Relaxed structures: Fm-3m BaF2(110) on I4/mmm Ba2ZrO4(001)

2 cells of BaF2(110) on 3 of Ba2ZrO4(001), with [1-10] along [010]; the film is strained by +1.9% and −3.9% in the plane and +0.8% along its normal. The learned potential PET-MAD placed the film on the substrate, for up to three pairs of terminations. DFT then relaxed up to 6 Å on each side of the interface, with the rest of the substrate held and the rest of the film rigid, and the same atoms of each slab alone.

The interface (36 Ba, 36 F, 36 O and 9 Zr atoms), relaxed in r2SCAN+rVV10:
117
Lattice="4.1816 0 0 0 12.5449 0 0 0 51.2" pbc="T T F"
O 4.17 0.004 6.74
O 4.17 4.186 6.74
O 4.17 8.368 6.74
Ba 2.094 2.093 6.858
Ba 2.094 6.275 6.858
Ba 2.094 10.457 6.858
Zr 4.179 0.002 8.804
O 4.175 2.093 8.81
O 2.086 4.179 8.807
Zr 4.179 4.184 8.804
O 4.175 6.275 8.81
O 2.086 8.36 8.807
Zr 4.179 8.366 8.804
O 4.175 10.457 8.81
O 2.086 12.542 8.807
Ba 2.088 2.091 10.812
Ba 2.088 6.273 10.812
Ba 2.088 10.455 10.812
O 4.176 0.008 10.954
O 4.176 4.19 10.954
O 4.176 8.371 10.954
O 2.091 2.091 13.417
O 2.091 6.272 13.417
O 2.091 10.454 13.417
Ba 0 0 13.553
Ba 0 4.182 13.553
Ba 0 8.363 13.553
O 2.091 0 15.536
O 0 2.091 15.536
Zr 2.091 2.091 15.536
O 2.091 4.182 15.536
O 0 6.272 15.536
Zr 2.091 6.272 15.536
O 2.091 8.363 15.536
O 0 10.454 15.536
Zr 2.091 10.454 15.536
Ba 0 0 17.518
Ba 0 4.182 17.518
Ba 0 8.363 17.518
O 2.091 2.091 17.654
O 2.091 6.272 17.654
O 2.091 10.454 17.654
O 0.008 8.355 20.033
O 0.004 0.11 20.196
O 0.004 4.066 20.198
Ba 2.089 6.209 20.247
Ba 2.091 10.514 20.246
Ba 2.093 2.091 20.315
Zr 0.002 8.36 22.124
O 2.094 8.36 22.123
O 0.003 10.455 22.146
O 0.003 6.264 22.152
Zr 0.001 0.003 22.34
O 2.094 0.001 22.328
Zr 0.002 4.173 22.343
O 2.094 4.171 22.33
O 0.003 2.087 22.548
Ba 2.093 6.441 24.138
Ba 2.091 10.284 24.135
O 0.006 8.361 24.188
O 0.005 4.402 24.437
O 0.006 12.312 24.434
Ba 2.087 2.086 24.462
F 2.095 6.61 26.812
F 2.094 10.098 26.81
F 2.094 0.682 26.863
F 2.095 3.48 26.865
Ba 0.003 5.033 26.969
Ba 0.003 11.673 26.968
Ba 2.095 8.353 28.919
F 0.004 9.959 29.05
Ba 2.095 2.08 29.146
F 0.005 6.747 29.051
F 0.004 0.512 29.159
F 0.004 3.647 29.159
F 2.096 6.857 31.236
F 2.096 9.846 31.237
F 2.096 0.517 31.302
F 2.096 3.641 31.302
Ba 0.005 5.261 31.291
Ba 0.005 11.443 31.292
F 0.007 0.481 33.481
Ba 2.096 2.078 33.48
F 0.005 3.676 33.48
F 0.007 6.753 33.481
Ba 2.096 8.351 33.48
F 0.005 9.948 33.48
F 2.096 0.539 35.673
F 2.098 3.617 35.674
Ba 0.006 5.214 35.674
F 2.096 6.812 35.673
F 2.098 9.889 35.674
Ba 0.006 11.487 35.674
F 0.007 0.481 37.868
Ba 2.096 2.078 37.867
F 0.005 3.676 37.867
F 0.007 6.753 37.868
Ba 2.096 8.351 37.867
F 0.005 9.948 37.867
Ba 0.004 5.214 40.048
Ba 0.004 11.487 40.048
F 2.096 0.554 40.083
F 2.097 3.602 40.083
F 2.096 6.827 40.083
F 2.097 9.874 40.083
F 0.006 0.464 42.254
Ba 2.094 2.079 42.344
F 0.004 3.694 42.254
F 0.006 6.736 42.254
Ba 2.094 8.351 42.344
F 0.004 9.967 42.254
Ba 0.006 5.213 44.336
Ba 0.006 11.486 44.336
F 2.097 0.429 44.433
F 2.099 3.726 44.443
F 2.097 6.701 44.433
F 2.099 9.998 44.443

The strained slab of Fm-3m BaF2(110) alone (18 Ba and 36 F atoms), relaxed in r2SCAN+rVV10:
54
Lattice="4.1816 0 0 0 12.5449 0 0 0 30.72" pbc="T T F"
F 2.1 0.432 6.6
F 2.103 3.726 6.59
F 2.103 6.705 6.596
F 2.101 10.001 6.589
Ba 0.01 5.216 6.698
Ba 0.006 11.488 6.697
Ba 2.099 2.079 8.688
Ba 2.095 8.354 8.688
F 0.009 0.465 8.779
F 0.008 3.693 8.781
F 0.007 6.738 8.779
F 0.005 9.965 8.78
F 2.1 0.555 10.953
F 2.099 3.604 10.955
Ba 0.007 5.215 10.988
F 2.098 6.829 10.954
F 2.097 9.874 10.954
Ba 0.005 11.487 10.988
F 0.009 0.478 13.169
Ba 2.098 2.076 13.168
F 0.006 3.674 13.168
F 0.009 6.751 13.169
Ba 2.098 8.349 13.168
F 0.006 9.946 13.168
F 2.097 0.537 15.362
F 2.099 3.615 15.362
Ba 0.007 5.212 15.362
F 2.097 6.81 15.362
F 2.099 9.887 15.362
Ba 0.007 11.485 15.362
F 0.009 0.478 17.556
Ba 2.098 2.076 17.555
F 0.006 3.674 17.555
F 0.009 6.751 17.556
Ba 2.098 8.349 17.555
F 0.006 9.946 17.555
Ba 0.006 5.212 19.736
Ba 0.006 11.485 19.736
F 2.098 0.552 19.771
F 2.098 3.599 19.771
F 2.098 6.824 19.771
F 2.098 9.872 19.771
F 0.007 0.461 21.942
F 0.006 3.692 21.942
F 0.007 6.734 21.942
F 0.006 9.964 21.942
Ba 2.095 2.076 22.032
Ba 2.095 8.349 22.032
Ba 0.007 5.211 24.024
Ba 0.007 11.484 24.024
F 2.099 0.427 24.121
F 2.1 3.724 24.131
F 2.099 6.699 24.121
F 2.1 9.996 24.131
